Relaxed surfaces of LaRu2B2 (Fddd)

Miller indices refer to the conventional cell with roughly a = 6.5 Å, b = 9.2 Å, c = 10.2 Å. A slab's termination, or an adsorbate's site, needn't be the most stable one. Unless it was free, the lattice is the bulk crystal's, which may come from another functional.

A (111) slab (8 B, 4 La and 8 Ru atoms), relaxed in RPBE:
20
Lattice="5.6703 0 0 -1.9002 5.7662 0 0 0 23.9376" pbc="T T F"
La 4.312 1.075 7.96
B 2.873 3.509 8.398
Ru 1.478 2.014 8.454
B 2.003 0.295 9.449
Ru -1.276 4.402 9.444
Ru 1.539 4.534 9.617
B 0.094 2.883 9.839
Ru 0.509 1.064 10.857
B 3.017 5.142 10.998
La 3.332 2.168 11.407
La 0.469 4.395 12.531
B 0.783 1.421 12.939
Ru 3.291 5.498 13.081
B 3.706 3.68 14.099
Ru 2.262 2.028 14.32
B 3.698 0.502 14.489
Ru -0.594 2.161 14.494
B 0.927 3.054 15.539
Ru 2.323 4.549 15.484
La -0.511 5.488 15.978

A (111) slab with H added as an adsorbate (16 B, 1 H, 8 La and 16 Ru atoms), relaxed in RPBE with the first 20 atoms held:
41
Lattice="3.7701 5.7662 0 -7.5705 5.7662 0 0 0 23.9376" pbc="T T F"
La -1.359 1.075 6.71
La -3.259 6.841 6.71
B -2.797 3.509 7.148
B -4.697 9.275 7.148
Ru -6.093 7.78 7.204
Ru -0.422 7.78 7.204
Ru -1.276 4.402 8.194
B -5.568 6.061 8.199
B 0.103 6.061 8.199
Ru -3.176 10.168 8.194
Ru -4.132 4.534 8.367
Ru 1.539 4.534 8.367
B 0.094 2.883 8.589
B -1.806 8.649 8.589
Ru 0.509 1.064 9.607
Ru -1.391 6.831 9.607
B -2.653 5.142 9.748
B 3.017 5.142 9.748
La -2.339 2.168 10.157
La -4.239 7.934 10.157
La -5.214 4.412 11.266
La 0.47 4.41 11.293
B 0.782 1.414 11.693
B -1.125 7.195 11.675
Ru -2.383 5.477 11.842
Ru 3.281 5.505 11.835
B -1.956 3.658 12.833
B -3.853 9.472 12.858
Ru 0.369 7.782 13.046
Ru -5.292 7.801 13.056
Ru -2.477 7.954 13.206
Ru -0.588 2.151 13.252
B -3.821 6.282 13.287
B 1.788 6.255 13.269
Ru 2.334 4.551 14.244
B 0.934 3.076 14.266
Ru -3.355 4.53 14.28
B -0.95 8.812 14.275
La -0.568 5.471 14.746
La -6.076 5.556 14.775
H -3.364 5.127 15.884

A (111) slab with H added as an adsorbate (16 B, 1 H, 8 La and 16 Ru atoms), relaxed in RPBE with the first 20 atoms held:
41
Lattice="3.7701 5.7662 0 -7.5705 5.7662 0 0 0 23.9376" pbc="T T F"
La -1.359 1.075 6.71
La -3.259 6.841 6.71
B -2.797 3.509 7.148
B -4.697 9.275 7.148
Ru -6.093 7.78 7.204
Ru -0.422 7.78 7.204
Ru -1.276 4.402 8.194
B -5.568 6.061 8.199
B 0.103 6.061 8.199
Ru -3.176 10.168 8.194
Ru -4.132 4.534 8.367
Ru 1.539 4.534 8.367
B 0.094 2.883 8.589
B -1.806 8.649 8.589
Ru 0.509 1.064 9.607
Ru -1.391 6.831 9.607
B -2.653 5.142 9.748
B 3.017 5.142 9.748
La -2.339 2.168 10.157
La -4.239 7.934 10.157
La -5.206 4.396 11.275
La 0.478 4.396 11.289
B 0.76 1.443 11.689
B -1.118 7.171 11.687
Ru -2.39 5.494 11.831
Ru 3.291 5.499 11.84
B -3.878 9.426 12.809
B -1.959 3.7 12.876
Ru -5.327 7.783 13.074
Ru 0.363 7.79 13.068
B -3.908 6.254 13.234
Ru -2.511 7.916 13.229
Ru -0.6 2.18 13.264
B 1.829 6.27 13.277
Ru -3.376 4.547 14.227
Ru 2.355 4.517 14.248
B -1.001 8.833 14.262
B 0.928 3.03 14.353
La -6.264 5.442 14.725
La -0.526 5.614 14.711
H 1.26 3.714 15.51

A (111) slab with N added as an adsorbate (16 B, 8 La, 1 N and 16 Ru atoms), relaxed in RPBE with the first 20 atoms held:
41
Lattice="3.7701 5.7662 0 -7.5705 5.7662 0 0 0 23.9376" pbc="T T F"
La -1.359 1.075 6.71
La -3.259 6.841 6.71
B -2.797 3.509 7.148
B -4.697 9.275 7.148
Ru -6.093 7.78 7.204
Ru -0.422 7.78 7.204
Ru -1.276 4.402 8.194
B -5.568 6.061 8.199
B 0.103 6.061 8.199
Ru -3.176 10.168 8.194
Ru -4.132 4.534 8.367
Ru 1.539 4.534 8.367
B 0.094 2.883 8.589
B -1.806 8.649 8.589
Ru 0.509 1.064 9.607
Ru -1.391 6.831 9.607
B -2.653 5.142 9.748
B 3.017 5.142 9.748
La -2.339 2.168 10.157
La -4.239 7.934 10.157
La -5.206 4.395 11.283
La 0.462 4.395 11.325
B 0.78 1.436 11.702
B -1.12 7.168 11.686
Ru -2.391 5.485 11.822
Ru 3.308 5.485 11.811
B -1.999 3.658 12.86
B -3.863 9.453 12.878
Ru 0.343 7.748 13.071
Ru -5.349 7.83 13.115
Ru -0.631 2.125 13.223
B -3.917 6.278 13.195
Ru -2.508 7.902 13.213
B 1.799 6.243 13.254
Ru -3.413 4.535 14.197
Ru 2.39 4.591 14.256
B -1.008 8.793 14.268
B 0.772 2.943 14.543
La -6.218 5.466 14.755
La -0.643 5.457 14.881
N 1 3.87 15.563
